Relaxed structures from a DFT study of these cases:
- MoO2Cl2 adsorbed on a full inhibitor layer of bis(dimethylamino)dimethylsilane (bound by SiMe2(NMe2)2 + H* → SiC4H12N* + C2H7N; 2.0 per nm²) on β-Si3N4(0001) with 6.0 OH and 6.0 NH per nm²
- the reaction O-H* + MoO2Cl2 → O-MoO2Cl* + HCl at a full inhibitor layer of bis(dimethylamino)dimethylsilane (bound by SiMe2(NMe2)2 + H* → SiC4H12N* + C2H7N; 2.0 per nm²) on β-Si3N4(0001) with 6.0 OH and 6.0 NH per nm²
- the reaction O-[C4H12NSi]* + MoO2Cl2 → O-MoOCl2(O[C4H12NSi])* at a full inhibitor layer of bis(dimethylamino)dimethylsilane (bound by SiMe2(NMe2)2 + H* → SiC4H12N* + C2H7N; 2.0 per nm²) on β-Si3N4(0001) with 6.0 OH and 6.0 NH per nm²
- MoO2Cl2 adsorbed on a full inhibitor layer of bis(dimethylamino)dimethylsilane (bound by SiMe2(NMe2)2 + H* → SiC4H12N* + C2H7N; 2.0 per nm²), less one molecule per cell, on β-Si3N4(0001) with 6.0 OH and 6.0 NH per nm²
- the reaction O-H* + MoO2Cl2 → O-MoO2Cl* + HCl at a full inhibitor layer of bis(dimethylamino)dimethylsilane (bound by SiMe2(NMe2)2 + H* → SiC4H12N* + C2H7N; 2.0 per nm²), less one molecule per cell, on β-Si3N4(0001) with 6.0 OH and 6.0 NH per nm²
- the reaction O-[C4H12NSi]* + MoO2Cl2 → O-MoOCl2(O[C4H12NSi])* at a full inhibitor layer of bis(dimethylamino)dimethylsilane (bound by SiMe2(NMe2)2 + H* → SiC4H12N* + C2H7N; 2.0 per nm²), less one molecule per cell, on β-Si3N4(0001) with 6.0 OH and 6.0 NH per nm²

They can include metastable forms and reference structures, such as a clean host or a free molecule. Learned potentials proposed many of the starting structures, and made any amorphous part.

A slab (C8H58N62O9Si47), relaxed in r2SCAN+rVV10 with the first 60 atoms held:
184
Lattice="13.1581 0 0 -6.5791 11.3953 0 0 0 25" pbc="T T F"
H 10.907 0.976 6
H 6.859 1.361 6
H 1.971 1.461 6
H 4.328 4.775 6
H 0.28 5.159 6
H 8.55 5.26 6
H -2.251 8.573 6
H 6.859 8.958 6
H 1.971 9.058 6
H 4.546 1.866 6.36
H -0.657 2.727 6.36
H 9.269 3.005 6.359
H -2.033 5.664 6.36
H 5.922 6.525 6.36
H 2.689 6.803 6.359
H 4.546 9.463 6.36
H -0.657 10.323 6.36
H -3.89 10.602 6.359
N 8.772 0 7.197
Si 10.487 0.212 7.197
Si 7.731 1.379 7.197
Si 1.52 2.207 7.197
N -0.203 2.392 7.197
N 4.609 2.426 7.197
N 8.752 2.779 7.197
N 2.193 3.798 7.197
Si 3.908 4.011 7.197
Si 1.152 5.177 7.197
Si 8.099 6.006 7.197
N -1.97 6.225 7.197
N 6.376 6.191 7.197
N 2.173 6.577 7.197
N -4.386 7.597 7.197
Si -2.672 7.809 7.197
Si 7.731 8.975 7.197
Si 1.52 9.804 7.197
N -0.203 9.989 7.197
N 4.609 10.023 7.197
N -4.406 10.375 7.197
N 4.386 0 8.649
N 10.985 1.02 8.649
N 1.97 1.372 8.649
N 6.783 1.406 8.649
Si 5.059 1.591 8.649
Si -1.152 2.42 8.649
Si 9.251 3.586 8.649
N -2.193 3.799 8.649
N 4.406 4.818 8.649
N 0.203 5.205 8.649
N 8.549 5.171 8.649
Si -1.52 5.389 8.649
Si 5.427 6.218 8.649
Si 2.672 7.384 8.649
N 4.386 7.597 8.649
N -2.173 8.617 8.649
N 1.97 8.969 8.649
N 6.782 9.003 8.649
Si 5.059 9.188 8.649
Si -1.152 10.017 8.649
Si -3.908 11.183 8.649
Si 10.489 0.198 10.098
Si 7.738 1.391 10.097
Si 1.508 2.21 10.095
N -0.219 2.39 10.098
N 4.615 2.413 10.103
N 8.763 2.79 10.097
N 2.191 3.8 10.119
Si 3.91 4.001 10.104
Si 1.16 5.19 10.098
Si 8.088 6.01 10.094
N -1.96 6.208 10.101
N 6.361 6.191 10.098
N 2.185 6.589 10.097
N -4.383 7.599 10.116
Si -2.664 7.794 10.098
Si 7.74 8.986 10.102
Si 1.503 9.805 10.097
N -0.222 9.997 10.1
N 4.616 10.007 10.102
N -4.391 10.387 10.101
N 2.189 11.394 10.12
N 10.967 1.009 11.549
N 1.97 1.384 11.54
N 8.556 5.185 11.535
N -2.159 8.593 11.55
N 1.939 8.968 11.548
N 6.796 1.433 11.55
Si 5.074 1.594 11.569
Si -1.161 2.399 11.561
Si 9.252 3.608 11.552
N 4.402 4.8 11.56
N 0.22 5.226 11.551
Si -1.499 5.381 11.565
Si 5.422 6.2 11.566
Si 2.669 7.4 11.559
N 6.803 9.016 11.555
Si 5.084 9.18 11.567
Si -1.164 10.005 11.563
Si -3.914 11.199 11.563
N 4.387 0.003 11.675
N -2.19 3.795 11.66
N 4.386 7.593 11.662
N -0.144 2.4 12.922
N 6.45 6.195 12.922
N 4.571 10.056 12.946
Si 10.474 0.218 13.005
Si 7.734 1.361 13.008
Si 1.536 2.217 13.002
N 4.578 2.452 12.993
N 8.76 2.739 12.963
Si 3.9 4.035 13.032
Si 1.146 5.143 13.018
Si 8.131 6.018 13.003
N -1.999 6.242 12.975
N 2.17 6.528 12.961
Si -2.681 7.819 13.017
Si 7.717 8.946 13.032
Si 1.542 9.813 13.01
N -0.165 10.016 12.97
N -4.409 10.331 12.976
N 8.767 0 13.141
N -4.373 7.599 13.145
N 2.199 3.792 13.156
H 4.079 1.829 13.629
H 9.545 2.644 13.606
H -2.476 5.621 13.629
H 2.943 6.458 13.619
H -3.626 10.22 13.621
H -0.465 10.738 13.624
H 4.298 9.439 13.704
H -0.592 2.758 13.756
H 5.989 6.481 13.775
H 1.878 0.409 14.155
H 6.006 1.954 14.192
H 8.46 4.225 14.179
H -0.551 5.768 14.236
H 1.848 8.036 14.244
H -1.3 9.011 14.217
O 10.938 1.087 14.298
O 6.756 1.344 14.319
O 2.044 1.36 14.306
O 4.372 4.928 14.301
O 0.192 5.15 14.345
O 8.655 5.171 14.303
O -2.213 8.69 14.32
O 2.036 8.986 14.333
O 6.788 8.916 14.369
H 6.302 9.721 14.626
Si 11.175 0.885 15.923
H -0.069 2.476 15.973
Si 4.29 4.993 15.968
H 2.019 6.032 15.984
H 3.306 7.243 15.966
H 6.245 6.503 16.081
H 4.493 1.533 16.228
H 6.77 4.839 16.176
H 3.81 9.558 16.177
N 5.503 10.822 16.229
H -1.608 3.286 16.254
H 2.304 11.39 16.277
C 3.008 6.276 16.38
H 0.803 0.356 16.465
H 8.951 1.729 16.538
C -1.035 2.381 16.474
H 5.801 2.69 16.527
C 5.987 5.526 16.502
H 5.348 8.742 16.489
H 2.164 2.27 16.568
C 9.492 0.794 16.706
N 3.863 3.502 16.679
C 4.768 9.646 16.693
H -5.772 9.997 16.67
C 4.793 2.402 16.831
H 1.823 3.966 16.909
C 6.817 10.911 16.867
C 2.522 3.154 17.106
H 2.912 6.405 17.461
H -0.845 2.366 17.55
H 6.043 5.612 17.59
H 9.554 0.633 17.786
H 4.569 9.678 17.775
H 4.842 2.069 17.877
H 6.743 11.032 17.957
H 2.497 2.933 18.183

A slab (C8H58N62O9Si47), relaxed in r2SCAN+rVV10 with the first 60 atoms held:
184
Lattice="13.1581 0 0 -6.5791 11.3953 0 0 0 25" pbc="T T F"
H 10.907 0.976 6
H 6.859 1.361 6
H 1.971 1.461 6
H 4.328 4.775 6
H 0.28 5.159 6
H 8.55 5.26 6
H -2.251 8.573 6
H 6.859 8.958 6
H 1.971 9.058 6
H 4.546 1.866 6.36
H -0.657 2.727 6.36
H 9.269 3.005 6.359
H -2.033 5.664 6.36
H 5.922 6.525 6.36
H 2.689 6.803 6.359
H 4.546 9.463 6.36
H -0.657 10.323 6.36
H -3.89 10.602 6.359
N 8.772 0 7.197
Si 10.487 0.212 7.197
Si 7.731 1.379 7.197
Si 1.52 2.207 7.197
N -0.203 2.392 7.197
N 4.609 2.426 7.197
N 8.752 2.779 7.197
N 2.193 3.798 7.197
Si 3.908 4.011 7.197
Si 1.152 5.177 7.197
Si 8.099 6.006 7.197
N -1.97 6.225 7.197
N 6.376 6.191 7.197
N 2.173 6.577 7.197
N -4.386 7.597 7.197
Si -2.672 7.809 7.197
Si 7.731 8.975 7.197
Si 1.52 9.804 7.197
N -0.203 9.989 7.197
N 4.609 10.023 7.197
N -4.406 10.375 7.197
N 4.386 0 8.649
N 10.985 1.02 8.649
N 1.97 1.372 8.649
N 6.783 1.406 8.649
Si 5.059 1.591 8.649
Si -1.152 2.42 8.649
Si 9.251 3.586 8.649
N -2.193 3.799 8.649
N 4.406 4.818 8.649
N 0.203 5.205 8.649
N 8.549 5.171 8.649
Si -1.52 5.389 8.649
Si 5.427 6.218 8.649
Si 2.672 7.384 8.649
N 4.386 7.597 8.649
N -2.173 8.617 8.649
N 1.97 8.969 8.649
N 6.782 9.003 8.649
Si 5.059 9.188 8.649
Si -1.152 10.017 8.649
Si -3.908 11.183 8.649
Si 10.489 0.198 10.098
Si 7.738 1.39 10.096
Si 1.508 2.21 10.095
N -0.219 2.389 10.097
N 4.615 2.413 10.103
N 8.762 2.79 10.096
N 2.191 3.8 10.119
Si 3.91 4.001 10.103
Si 1.16 5.19 10.098
Si 8.088 6.01 10.094
N -1.96 6.208 10.101
N 6.361 6.191 10.098
N 2.186 6.589 10.096
N -4.383 7.598 10.116
Si -2.664 7.795 10.098
Si 7.74 8.986 10.102
Si 1.503 9.804 10.097
N -0.222 9.997 10.099
N 4.617 10.007 10.102
N -4.392 10.387 10.101
N 2.189 11.393 10.118
N 10.969 1.007 11.549
N 1.969 1.383 11.54
N 6.797 1.434 11.55
N 0.221 5.227 11.55
N 8.555 5.184 11.536
N -2.159 8.594 11.549
N 1.938 8.967 11.547
Si 5.075 1.595 11.569
Si -1.161 2.399 11.561
Si 9.252 3.608 11.551
N 4.402 4.8 11.56
Si -1.499 5.381 11.564
Si 5.422 6.202 11.565
Si 2.669 7.4 11.558
N 6.804 9.017 11.555
Si 5.085 9.181 11.567
Si -1.164 10.006 11.562
Si -3.914 11.199 11.563
N 4.387 0.004 11.673
N -2.189 3.794 11.659
N 4.386 7.594 11.66
N -0.142 2.402 12.922
N 6.449 6.202 12.92
N 4.572 10.056 12.945
Si 10.475 0.217 13.007
Si 7.736 1.359 13.007
Si 1.538 2.216 13.003
N 4.579 2.453 12.993
N 8.765 2.734 12.962
Si 3.902 4.036 13.032
Si 1.146 5.143 13.017
Si 8.13 6.02 13.002
N -2 6.242 12.975
N 2.171 6.528 12.961
Si -2.68 7.82 13.016
Si 7.717 8.948 13.035
Si 1.541 9.811 13.009
N -0.165 10.019 12.967
N -4.409 10.333 12.976
N -4.373 7.6 13.145
N 2.189 11.392 13.141
N 2.2 3.793 13.157
H 4.081 1.83 13.63
H 9.549 2.639 13.605
H -2.481 5.621 13.626
H 2.945 6.454 13.617
H -3.625 10.22 13.62
H -0.465 10.741 13.622
H -0.583 2.785 13.749
H 4.315 9.44 13.709
H 5.988 6.482 13.775
H 1.881 0.408 14.154
H 6.006 1.953 14.188
H 8.462 4.22 14.17
H -0.557 5.769 14.223
H 1.843 8.025 14.227
H -1.298 9.014 14.212
O 10.936 1.088 14.298
O 6.755 1.341 14.315
O 2.046 1.36 14.306
O 4.375 4.932 14.298
O 0.186 5.151 14.339
O 8.653 5.167 14.299
O -2.21 8.692 14.317
O 2.027 8.975 14.329
O 6.79 8.92 14.372
H 6.315 9.728 14.646
Si 11.229 0.913 15.915
H 0.104 2.341 15.91
Si 4.314 4.998 15.965
H 1.997 5.935 15.99
H 6.199 6.602 16.042
H 3.228 7.202 16.004
H 3.727 9.63 16.043
H -1.36 3.29 16.166
H 6.802 4.966 16.162
N 5.481 10.802 16.211
H 8.887 0.205 16.347
H 4.714 1.533 16.345
C -0.864 2.346 16.413
C 2.973 6.213 16.396
H 5.202 8.728 16.415
H 5.955 2.782 16.499
C 5.988 5.62 16.478
H 0.808 0.23 16.585
H 9.102 1.928 16.61
C 4.66 9.658 16.609
H 2.369 2.136 16.66
N 3.979 3.485 16.681
C 9.571 0.951 16.757
H 7.28 9.872 16.77
C 4.984 2.459 16.873
H 1.915 3.82 16.903
C 6.751 10.815 16.939
C 2.668 3.071 17.143
H -0.675 2.348 17.489
H 2.867 6.314 17.479
H 6.041 5.726 17.564
H 4.405 9.679 17.679
H 9.655 0.783 17.833
H 5.101 2.205 17.935
H 6.61 10.932 18.024
H 2.661 2.913 18.231

A slab (C8Cl2H58MoN62O11Si47), relaxed in r2SCAN+rVV10 with the first 60 atoms held:
189
Lattice="13.1581 0 0 -6.5791 11.3953 0 0 0 27.5" pbc="T T F"
H 10.907 0.976 6
H 6.859 1.361 6
H 1.971 1.461 6
H 4.328 4.775 6
H 0.28 5.159 6
H 8.55 5.26 6
H -2.251 8.573 6
H 6.859 8.958 6
H 1.971 9.058 6
H 4.546 1.866 6.36
H -0.657 2.727 6.36
H 9.269 3.005 6.359
H -2.033 5.664 6.36
H 5.922 6.525 6.36
H 2.689 6.803 6.359
H 4.546 9.463 6.36
H -0.657 10.323 6.36
H -3.89 10.602 6.359
N 8.772 0 7.197
Si 10.487 0.212 7.197
Si 7.731 1.379 7.197
Si 1.52 2.207 7.197
N -0.203 2.392 7.197
N 4.609 2.426 7.197
N 8.752 2.779 7.197
N 2.193 3.798 7.197
Si 3.908 4.011 7.197
Si 1.152 5.177 7.197
Si 8.099 6.006 7.197
N -1.97 6.225 7.197
N 6.376 6.191 7.197
N 2.173 6.577 7.197
N -4.386 7.597 7.197
Si -2.672 7.809 7.197
Si 7.731 8.975 7.197
Si 1.52 9.804 7.197
N -0.203 9.989 7.197
N 4.609 10.023 7.197
N -4.406 10.375 7.197
N 4.386 0 8.649
N 10.985 1.02 8.649
N 1.97 1.372 8.649
N 6.783 1.406 8.649
Si 5.059 1.591 8.649
Si -1.152 2.42 8.649
Si 9.251 3.586 8.649
N -2.193 3.799 8.649
N 4.406 4.818 8.649
N 0.203 5.205 8.649
N 8.549 5.171 8.649
Si -1.52 5.389 8.649
Si 5.427 6.218 8.649
Si 2.672 7.384 8.649
N 4.386 7.597 8.649
N -2.173 8.617 8.649
N 1.97 8.969 8.649
N 6.782 9.003 8.649
Si 5.059 9.188 8.649
Si -1.152 10.017 8.649
Si -3.908 11.183 8.649
N 8.767 0 10.117
Si 10.487 0.199 10.099
Si 7.736 1.391 10.101
Si 1.509 2.211 10.093
N -0.217 2.39 10.095
N 4.619 2.411 10.105
N 8.766 2.789 10.097
N 2.194 3.799 10.112
Si 3.912 3.997 10.103
Si 1.165 5.189 10.096
Si 8.084 6.008 10.09
N -1.957 6.213 10.101
N 6.359 6.191 10.098
N 2.183 6.592 10.099
N -4.386 7.595 10.119
Si -2.667 7.798 10.096
Si 7.737 8.985 10.103
Si 1.503 9.805 10.098
N -0.224 9.991 10.101
N 4.619 10.009 10.101
N -4.393 10.385 10.099
N 1.972 1.384 11.534
Si 9.262 3.603 11.548
N 0.228 5.216 11.549
N 8.551 5.177 11.534
N 1.948 8.979 11.547
N 10.968 1.012 11.55
N 6.802 1.443 11.558
Si 5.079 1.595 11.578
Si -1.155 2.397 11.559
N 4.398 4.8 11.557
Si -1.485 5.379 11.555
Si 5.408 6.203 11.559
Si 2.659 7.406 11.564
N -2.181 8.605 11.556
N 6.801 9.011 11.556
Si 5.079 9.181 11.567
Si -1.158 10.009 11.571
Si -3.912 11.203 11.556
N 4.386 0.003 11.674
N -2.182 3.796 11.656
N 4.379 7.595 11.659
N -0.135 2.399 12.917
N 6.435 6.202 12.914
N -1.986 6.254 12.949
N -0.15 10.024 12.944
N 4.579 10.058 12.946
Si 10.484 0.219 13.013
Si 7.733 1.365 13.023
Si 1.547 2.218 12.997
N 4.586 2.458 12.99
N 8.773 2.753 12.979
Si 3.907 4.034 13.034
Si 1.149 5.141 13.019
Si 8.107 6.019 12.977
N 2.155 6.536 12.967
Si -2.697 7.797 12.987
Si 7.704 8.949 13.038
Si 1.541 9.826 13.009
N -4.418 10.327 12.962
N 8.779 0.011 13.14
N 2.206 3.793 13.145
N 8.771 7.587 13.151
H 9.581 2.604 13.585
H 2.921 6.472 13.635
H -3.658 10.298 13.635
H 4.15 1.838 13.672
H -2.289 5.632 13.69
H 4.326 9.445 13.715
H -0.53 10.575 13.71
H -0.575 2.762 13.753
H 5.974 6.469 13.773
H 8.485 4.148 14.064
H 1.819 0.432 14.209
O 10.954 1.09 14.302
O 2.042 1.372 14.31
H 6.062 1.986 14.322
O 4.371 4.939 14.297
O 8.572 5.112 14.284
H 1.809 8.057 14.263
O -2.204 8.605 14.336
O 2.033 8.999 14.334
O 6.805 1.364 14.359
O 0.223 5.092 14.365
O 6.797 8.92 14.383
H -0.416 5.806 14.469
H 6.323 9.721 14.693
H 9.523 5.512 15.43
Si 11.302 0.923 15.913
H 0.275 2.203 15.886
O -1.686 10.866 15.893
Si 4.445 4.948 15.964
H 6.062 6.83 15.96
H 3.661 9.701 15.991
H -1.122 3.262 16.116
H 6.909 5.301 16.082
H 2.012 5.493 16.133
Mo -1.973 9.211 16.065
H 3.015 6.945 16.177
N 5.485 10.766 16.186
Cl -2.659 5.823 16.319
H 8.93 0.367 16.415
C -0.696 2.29 16.377
C 6.016 5.834 16.41
H 5.075 8.711 16.375
H 2.367 3.147 16.529
C 2.947 5.906 16.518
H 0.847 0.083 16.632
N 4.459 3.362 16.608
C 4.588 9.671 16.567
H 3.255 1.64 16.729
H 9.275 2.071 16.68
C 9.678 1.062 16.806
H 6.552 3.196 16.801
H 7.2 9.742 16.85
H 5.676 1.67 16.9
C 3.232 2.696 17.016
O -3.386 9.082 16.968
C 6.723 10.717 16.973
Cl -0.194 8.298 17.128
C 5.641 2.729 17.174
H -0.522 2.297 17.457
H 6.085 5.965 17.493
H 2.879 5.931 17.609
H 4.326 9.703 17.634
H 9.784 0.883 17.879
H 6.543 10.87 18.046
H 3.085 2.752 18.105
H 5.649 2.795 18.272

A slab (C8ClH57MoN62O11Si47), relaxed in r2SCAN+rVV10 with the first 60 atoms held:
187
Lattice="13.1581 0 0 -6.5791 11.3953 0 0 0 27.5" pbc="T T F"
H 10.907 0.976 6
H 6.859 1.361 6
H 1.971 1.461 6
H 4.328 4.775 6
H 0.28 5.159 6
H 8.55 5.26 6
H -2.251 8.573 6
H 6.859 8.958 6
H 1.971 9.058 6
H 4.546 1.866 6.36
H -0.657 2.727 6.36
H 9.269 3.005 6.359
H -2.033 5.664 6.36
H 5.922 6.525 6.36
H 2.689 6.803 6.359
H 4.546 9.463 6.36
H -0.657 10.323 6.36
H -3.89 10.602 6.359
N 8.772 0 7.197
Si 10.487 0.212 7.197
Si 7.731 1.379 7.197
Si 1.52 2.207 7.197
N -0.203 2.392 7.197
N 4.609 2.426 7.197
N 8.752 2.779 7.197
N 2.193 3.798 7.197
Si 3.908 4.011 7.197
Si 1.152 5.177 7.197
Si 8.099 6.006 7.197
N -1.97 6.225 7.197
N 6.376 6.191 7.197
N 2.173 6.577 7.197
N -4.386 7.597 7.197
Si -2.672 7.809 7.197
Si 7.731 8.975 7.197
Si 1.52 9.804 7.197
N -0.203 9.989 7.197
N 4.609 10.023 7.197
N -4.406 10.375 7.197
N 4.386 0 8.649
N 10.985 1.02 8.649
N 1.97 1.372 8.649
N 6.783 1.406 8.649
Si 5.059 1.591 8.649
Si -1.152 2.42 8.649
Si 9.251 3.586 8.649
N -2.193 3.799 8.649
N 4.406 4.818 8.649
N 0.203 5.205 8.649
N 8.549 5.171 8.649
Si -1.52 5.389 8.649
Si 5.427 6.218 8.649
Si 2.672 7.384 8.649
N 4.386 7.597 8.649
N -2.173 8.617 8.649
N 1.97 8.969 8.649
N 6.782 9.003 8.649
Si 5.059 9.188 8.649
Si -1.152 10.017 8.649
Si -3.908 11.183 8.649
Si 10.487 0.197 10.098
Si 7.736 1.39 10.099
Si 1.509 2.213 10.093
N -0.217 2.391 10.094
N 4.617 2.41 10.105
N 8.762 2.789 10.094
N 2.192 3.801 10.117
Si 3.913 3.999 10.104
Si 1.163 5.191 10.096
Si 8.086 6.008 10.094
N -1.959 6.211 10.101
N 6.361 6.192 10.099
N 2.186 6.59 10.097
N -4.381 7.598 10.121
Si -2.663 7.797 10.1
Si 7.739 8.985 10.101
Si 1.502 9.803 10.097
N -0.225 9.989 10.101
N 4.618 10.007 10.102
N -4.391 10.385 10.099
N 2.187 11.393 10.119
N 10.972 1.005 11.548
N 1.971 1.388 11.538
Si 9.252 3.604 11.548
N 0.223 5.228 11.548
N 8.551 5.18 11.535
N 1.941 8.97 11.545
N 6.8 1.437 11.556
Si 5.077 1.593 11.576
Si -1.161 2.396 11.554
N 10.968 3.791 11.646
N 4.404 4.796 11.561
Si -1.493 5.37 11.553
Si 5.417 6.199 11.565
Si 2.667 7.403 11.559
N -2.158 8.591 11.57
N 6.805 9.012 11.554
Si 5.084 9.18 11.567
Si -1.156 10.009 11.573
Si -3.913 11.206 11.554
N 4.386 0.001 11.668
N 4.386 7.593 11.659
N -0.145 2.414 12.911
N 6.443 6.203 12.922
N 4.583 10.054 12.949
Si 10.485 0.216 13.01
Si 7.742 1.359 13.015
Si 1.533 2.223 12.997
N 4.577 2.446 12.995
N 8.775 2.735 12.962
Si 3.905 4.027 13.035
Si 1.149 5.144 13.016
Si 8.119 6.008 13.001
N -2.008 6.215 12.971
N 2.172 6.528 12.961
Si -2.69 7.779 12.995
Si 7.716 8.948 13.031
Si 1.543 9.817 13.008
N -0.152 10.04 12.957
N -4.416 10.331 12.956
N 8.781 0 13.144
N -4.378 7.591 13.14
N 2.202 3.796 13.154
H 9.565 2.631 13.597
H -2.496 5.588 13.612
H 2.946 6.451 13.618
H -0.48 10.725 13.635
H 4.13 1.82 13.667
H -0.587 2.779 13.745
H 4.303 9.436 13.704
H -3.678 10.362 13.652
H 5.982 6.485 13.777
H 1.803 0.449 14.238
H 8.479 4.207 14.155
H -0.559 5.767 14.212
H 1.845 8.027 14.218
O 10.955 1.088 14.299
O 6.796 1.343 14.345
O 2.004 1.393 14.325
H 6.036 1.944 14.276
O 4.375 4.931 14.297
O 0.183 5.151 14.334
O 8.653 5.157 14.296
O 2.055 8.972 14.313
O -2.172 8.512 14.391
O 6.815 8.923 14.383
H 6.321 9.721 14.658
O -2.251 11.192 15.322
Si 11.269 0.92 15.913
H 0.207 2.25 15.9
Mo -1.993 9.604 15.855
Si 4.424 4.964 15.963
H 6.902 5.268 16.049
H 6.075 6.807 15.977
H 3.684 9.674 15.996
H -1.211 3.277 16.125
H 2.008 5.596 16.091
H 3.06 7.012 16.127
N 5.476 10.784 16.207
H 8.911 0.292 16.365
C -0.766 2.315 16.393
C 6.021 5.802 16.408
H 5.12 8.72 16.392
C 2.953 5.982 16.482
H 0.826 0.139 16.637
H 9.181 2.006 16.631
H 2.26 3.295 16.609
N 4.361 3.398 16.647
C 4.606 9.668 16.58
H 3.07 1.738 16.72
C 9.622 1.015 16.771
H 5.522 1.647 16.805
H 6.445 3.147 16.805
H 7.223 9.79 16.828
Cl 0.011 9.44 16.878
O -3.208 9.261 16.967
C 6.725 10.752 16.974
C 3.111 2.779 17.054
C 5.52 2.686 17.152
H -0.59 2.326 17.472
H 6.11 5.91 17.492
H 2.873 6.023 17.571
H 4.333 9.691 17.645
H 9.709 0.84 17.846
H 2.992 2.797 18.148
H 6.557 10.881 18.053
H 5.537 2.673 18.251

A slab (C8H58N62O9Si47), relaxed in r2SCAN+rVV10 with the first 60 atoms held:
184
Lattice="13.1581 0 0 -6.5791 11.3953 0 0 0 25" pbc="T T F"
H 10.907 0.976 6
H 6.859 1.361 6
H 1.971 1.461 6
H 4.328 4.775 6
H 0.28 5.159 6
H 8.55 5.26 6
H -2.251 8.573 6
H 6.859 8.958 6
H 1.971 9.058 6
H 4.546 1.866 6.36
H -0.657 2.727 6.36
H 9.269 3.005 6.359
H -2.033 5.664 6.36
H 5.922 6.525 6.36
H 2.689 6.803 6.359
H 4.546 9.463 6.36
H -0.657 10.323 6.36
H -3.89 10.602 6.359
N 8.772 0 7.197
Si 10.487 0.212 7.197
Si 7.731 1.379 7.197
Si 1.52 2.207 7.197
N -0.203 2.392 7.197
N 4.609 2.426 7.197
N 8.752 2.779 7.197
N 2.193 3.798 7.197
Si 3.908 4.011 7.197
Si 1.152 5.177 7.197
Si 8.099 6.006 7.197
N -1.97 6.225 7.197
N 6.376 6.191 7.197
N 2.173 6.577 7.197
N -4.386 7.597 7.197
Si -2.672 7.809 7.197
Si 7.731 8.975 7.197
Si 1.52 9.804 7.197
N -0.203 9.989 7.197
N 4.609 10.023 7.197
N -4.406 10.375 7.197
N 4.386 0 8.649
N 10.985 1.02 8.649
N 1.97 1.372 8.649
N 6.783 1.406 8.649
Si 5.059 1.591 8.649
Si -1.152 2.42 8.649
Si 9.251 3.586 8.649
N -2.193 3.799 8.649
N 4.406 4.818 8.649
N 0.203 5.205 8.649
N 8.549 5.171 8.649
Si -1.52 5.389 8.649
Si 5.427 6.218 8.649
Si 2.672 7.384 8.649
N 4.386 7.597 8.649
N -2.173 8.617 8.649
N 1.97 8.969 8.649
N 6.782 9.003 8.649
Si 5.059 9.188 8.649
Si -1.152 10.017 8.649
Si -3.908 11.183 8.649
N 8.771 0.001 10.112
Si 10.491 0.198 10.1
Si 7.74 1.39 10.093
Si 1.512 2.211 10.102
N -0.217 2.387 10.105
N 4.615 2.416 10.097
N 8.767 2.789 10.095
N 2.19 3.803 10.117
Si 3.909 4.001 10.099
Si 1.158 5.191 10.096
Si 8.087 6.006 10.095
N -1.964 6.209 10.1
N 6.36 6.183 10.098
N 2.183 6.589 10.095
N 8.771 7.595 10.115
Si -2.669 7.796 10.1
Si 7.736 8.983 10.097
Si 1.506 9.808 10.094
N -0.222 9.991 10.102
N 4.618 10.007 10.103
N -4.401 10.389 10.102
N 6.795 1.428 11.538
N 0.214 5.226 11.544
N 8.553 5.177 11.537
N 1.974 8.983 11.535
N 6.791 8.98 11.539
N 10.979 0.997 11.558
N 1.992 1.403 11.557
Si 5.075 1.583 11.554
Si -1.154 2.392 11.574
Si 9.253 3.599 11.553
N 4.399 4.801 11.557
Si -1.506 5.382 11.564
Si 5.421 6.201 11.563
Si 2.666 7.405 11.551
N -2.188 8.603 11.554
Si 5.08 9.174 11.563
Si -1.169 10.002 11.567
Si -3.921 11.199 11.567
N 4.381 0.002 11.656
N -2.186 3.79 11.668
N 4.383 7.589 11.664
N -0.14 2.368 12.948
N 6.437 6.18 12.925
N -0.155 9.959 12.931
N -4.474 10.341 12.932
Si 10.472 0.212 13.014
Si 7.727 1.335 12.998
Si 1.542 2.22 13.015
N 4.579 2.45 12.976
N 8.76 2.72 12.955
Si 3.895 4.031 13.017
Si 1.138 5.157 13.007
Si 8.118 6.007 13.002
N -2.009 6.253 12.971
N 2.163 6.538 12.953
Si -2.693 7.835 13.015
Si 7.716 8.942 13.012
Si 1.526 9.803 13.001
N 4.583 10.036 12.98
N 2.192 3.809 13.145
N 2.192 11.378 13.126
N 8.772 7.588 13.156
H 4.087 1.807 13.594
H 9.549 2.619 13.591
H -2.493 5.628 13.617
H 2.929 6.48 13.618
H 4.105 9.405 13.622
H -0.611 2.655 13.798
H 5.995 6.522 13.769
H -0.634 10.156 13.801
H -4.153 10.735 13.808
H 5.976 1.934 14.091
H 8.465 4.203 14.152
H -0.572 5.795 14.183
O 10.913 1.084 14.309
O 6.745 1.366 14.297
O 4.369 4.886 14.319
O 0.172 5.18 14.325
O 8.632 5.153 14.303
H 1.806 8.047 14.256
O -2.184 8.675 14.339
O 6.774 8.93 14.347
O 2.05 8.985 14.325
H 6.054 9.576 14.254
O 2.102 1.42 14.358
H 2.41 2.044 15.035
H -2.83 8.651 15.05
H 5.727 2.666 15.944
H -2.11 4.56 15.915
Si 10.918 1.077 15.972
Si 4.203 4.946 15.961
H 1.853 5.787 16.037
H 3.034 7.104 16
H 6.44 11.135 16.022
H 8.465 1.53 16.17
H 0.177 3.604 16.236
H 6.679 5.005 16.212
H 2.244 11.216 16.216
H 9.653 3.562 16.332
H 5.992 6.618 16.265
H 5.016 10.137 16.307
C 2.828 6.111 16.409
H 4.628 1.389 16.466
N 11.508 2.585 16.521
C 5.471 11.107 16.526
C 9.177 0.798 16.554
N 3.824 3.351 16.553
C 10.688 3.777 16.595
C 5.833 5.584 16.588
C 4.945 2.421 16.659
H 0.322 1.923 16.776
C -0.271 2.832 16.876
H 2.758 6.233 17.493
H 9.133 0.821 17.646
H 2.074 3.868 17.602
H 10.694 4.198 17.61
H 5.645 11.143 17.603
H 2.547 2.172 17.737
H 5.4 2.448 17.66
C 2.926 3.199 17.69
H 5.872 5.575 17.681
H -0.188 3.174 17.919
H 3.431 3.4 18.648
